Relaxed structures: C2/m Ni3Sn4(001) on Fm-3m CrN(100)

2 cells of Ni3Sn4(001) on 3 of CrN(100), with [1-10] along [01-3]; the film is strained by +4.4% and +0.8% in the plane and −1.9% along its normal. The learned potential PET-MAD placed the film on the substrate, for up to three pairs of terminations. DFT then relaxed up to 6 Å on each side of the interface, with the rest of the substrate held and the rest of the film rigid, and the same atoms of each slab alone.

The interface (66 Cr, 66 N, 18 Ni and 24 Sn atoms), relaxed in r2SCAN+rVV10:
174
Lattice="2.9853 5.7655 0 -5.9706 5.7655 0 0 0 50.4" pbc="T T F"
Cr 0 1.839 7.307
N -1.493 3.28 7.307
N 1.493 3.28 7.307
Cr -2.985 4.721 7.307
Cr 0 4.721 7.307
N -4.478 6.163 7.307
N -1.493 6.163 7.307
N 1.493 6.163 7.307
Cr -2.985 7.604 7.307
Cr 0 7.604 7.307
N -1.493 9.046 7.307
Cr -2.985 10.487 7.307
N 0 1.943 9.379
Cr -1.493 3.385 9.379
Cr 1.493 3.385 9.379
N -2.985 4.826 9.379
N 0 4.826 9.379
Cr -4.478 6.267 9.379
Cr -1.493 6.267 9.379
Cr 1.493 6.267 9.379
N -2.985 7.709 9.379
N 0 7.709 9.379
Cr -1.493 9.15 9.379
N -2.985 10.591 9.379
Cr 0 2.048 11.451
N -1.493 3.489 11.451
N 1.493 3.489 11.451
Cr -2.985 4.93 11.451
Cr 0 4.93 11.451
N -4.478 6.372 11.451
N -1.493 6.372 11.451
N 1.493 6.372 11.451
Cr -2.985 7.813 11.451
Cr 0 7.813 11.451
N -1.493 9.254 11.451
Cr -2.985 10.696 11.451
N 0 2.152 13.524
Cr -1.493 3.593 13.524
Cr 1.493 3.593 13.524
N -2.985 5.035 13.524
N 0 5.035 13.524
Cr -4.478 6.476 13.524
Cr -1.493 6.476 13.524
Cr 1.493 6.476 13.524
N -2.985 7.917 13.524
N 0 7.918 13.524
Cr -1.493 9.359 13.524
N -2.985 10.8 13.524
Cr 0 2.256 15.596
N -1.493 3.698 15.596
N 1.493 3.698 15.596
Cr -2.985 5.139 15.596
Cr 0 5.139 15.596
N -4.478 6.58 15.596
N -1.493 6.58 15.596
N 1.493 6.58 15.596
Cr -2.985 8.022 15.596
Cr 0 8.022 15.596
N -1.493 9.463 15.596
Cr -2.985 10.905 15.596
N 0 2.361 17.668
Cr -1.493 3.802 17.668
Cr 1.493 3.802 17.668
N -2.985 5.243 17.668
N 0 5.244 17.668
Cr -4.478 6.685 17.668
Cr -1.493 6.685 17.668
Cr 1.493 6.685 17.668
N -2.985 8.126 17.668
N 0 8.126 17.668
Cr -1.493 9.568 17.668
N -2.985 11.009 17.668
Cr 0 2.465 19.741
N -1.493 3.906 19.741
N 1.493 3.907 19.741
Cr -2.985 5.348 19.741
Cr 0 5.348 19.741
N -4.478 6.789 19.741
N -1.493 6.789 19.741
N 1.493 6.789 19.741
Cr -2.985 8.231 19.741
Cr 0 8.231 19.741
N -1.493 9.672 19.741
Cr -2.985 11.113 19.741
N 0 2.57 21.813
Cr -1.493 4.011 21.813
Cr 1.493 4.011 21.813
N -2.985 5.452 21.813
N 0 5.452 21.813
Cr -4.478 6.894 21.813
Cr -1.493 6.894 21.813
Cr 1.493 6.894 21.813
N -2.985 8.335 21.813
N 0 8.335 21.813
Cr -1.493 9.776 21.813
N -2.985 11.218 21.813
Cr 0.003 2.673 23.88
N -1.491 4.113 23.861
N 1.497 4.113 23.891
Cr -2.983 5.556 23.88
Cr 0.002 5.552 23.879
N -4.477 6.995 23.861
N -1.488 6.996 23.891
N 1.494 6.995 23.893
Cr -2.983 8.435 23.879
Cr 0.005 8.442 23.872
N -1.491 9.877 23.893
Cr -2.98 11.325 23.872
Cr 1.504 4.224 25.949
Cr -1.481 7.106 25.949
N 0.001 2.773 25.973
Cr -1.489 4.225 25.955
N -2.985 5.655 25.973
N 0.011 5.661 25.973
Cr -4.475 7.108 25.955
Cr 1.498 7.108 25.959
N -2.974 8.544 25.973
N 0.005 8.536 25.985
Cr -1.487 9.991 25.959
N -2.981 11.419 25.985
Cr -2.974 2.902 27.996
Cr 0.03 2.927 28.026
N -1.496 4.326 27.962
N 1.51 4.324 28.039
Cr -0.027 5.734 28.008
Cr -5.96 5.785 27.996
Cr -2.955 5.81 28.026
N -4.481 7.209 27.962
N -1.475 7.206 28.039
Cr -3.012 8.617 28.008
N -1.477 1.456 28.069
N -4.462 4.338 28.069
Ni 1.523 4.275 29.993
Ni -1.462 7.158 29.993
Sn 1.25 6.917 30.329
Sn -1.735 9.8 30.329
Sn -1.08 4.586 30.674
Sn -4.066 7.469 30.674
Ni -2.806 3.004 31.631
Ni -5.792 5.886 31.631
Sn 1.433 4.197 32.584
Sn -1.552 7.079 32.584
Sn -0.893 1.901 33.277
Ni -1.177 4.531 33.33
Sn -3.878 4.784 33.277
Ni -4.163 7.414 33.33
Ni 0.622 3.417 34.939
Ni -2.363 6.3 34.939
Sn 0.359 6.064 35.05
Sn -2.626 8.946 35.05
Sn -2.016 3.716 35.674
Sn -5.001 6.599 35.674
Ni 2.222 4.937 36.599
Ni -0.763 7.82 36.599
Sn 0.491 3.276 37.528
Sn -2.494 6.159 37.528
Sn 1.101 6.692 38.151
Sn -1.884 9.575 38.151
Ni -2.149 3.572 38.262
Ni -5.134 6.455 38.262
Ni -0.353 2.442 39.861
Ni -3.338 5.324 39.861
Sn -0.652 5.059 40.033
Sn -3.637 7.942 40.033
Sn -0.01 8.518 40.531
Sn -2.995 11.401 40.531
Ni 1.207 3.954 41.57
Ni -1.778 6.836 41.57
Sn -0.527 2.34 42.576
Sn -3.513 5.222 42.576
Ni 2.801 5.522 42.953
Sn 0.21 5.86 42.996
Ni -0.184 8.405 42.953
Sn -2.775 8.742 42.996

The strained slab of C2/m Ni3Sn4(001) alone (18 Ni and 24 Sn atoms), relaxed in r2SCAN+rVV10:
42
Lattice="2.9853 5.7655 0 -5.9706 5.7655 0 0 0 25.92" pbc="T T F"
Ni 1.684 4.365 6.61
Sn 1.264 6.888 6.588
Ni -1.301 7.248 6.61
Sn -1.722 9.77 6.588
Sn -0.976 4.65 6.982
Sn -3.961 7.532 6.982
Ni -2.722 3.033 8
Ni -5.707 5.915 8
Sn 1.486 4.235 9.021
Sn -1.499 7.118 9.022
Sn -0.861 1.925 9.538
Sn -3.847 4.808 9.538
Ni -1.166 4.537 9.679
Ni -4.151 7.42 9.679
Ni 0.639 3.419 11.3
Ni -2.346 6.302 11.3
Sn 0.376 6.066 11.41
Sn -2.61 8.948 11.41
Sn -1.999 3.718 12.035
Sn -4.984 6.601 12.035
Ni 2.239 4.94 12.96
Ni -0.747 7.822 12.96
Sn 0.508 3.278 13.889
Sn -2.478 6.161 13.889
Sn 1.118 6.695 14.511
Sn -1.867 9.577 14.511
Ni -2.132 3.574 14.623
Ni -5.117 6.457 14.623
Ni -0.336 2.444 16.222
Ni -3.322 5.327 16.222
Sn -0.635 5.061 16.393
Sn -3.621 7.944 16.393
Sn 0.007 8.52 16.891
Sn -2.979 11.403 16.891
Ni 1.224 3.956 17.931
Ni -1.762 6.838 17.931
Sn -0.511 2.342 18.936
Sn -3.496 5.224 18.936
Ni 2.818 5.524 19.314
Ni -0.167 8.407 19.314
Sn 0.227 5.862 19.356
Sn -2.758 8.745 19.356
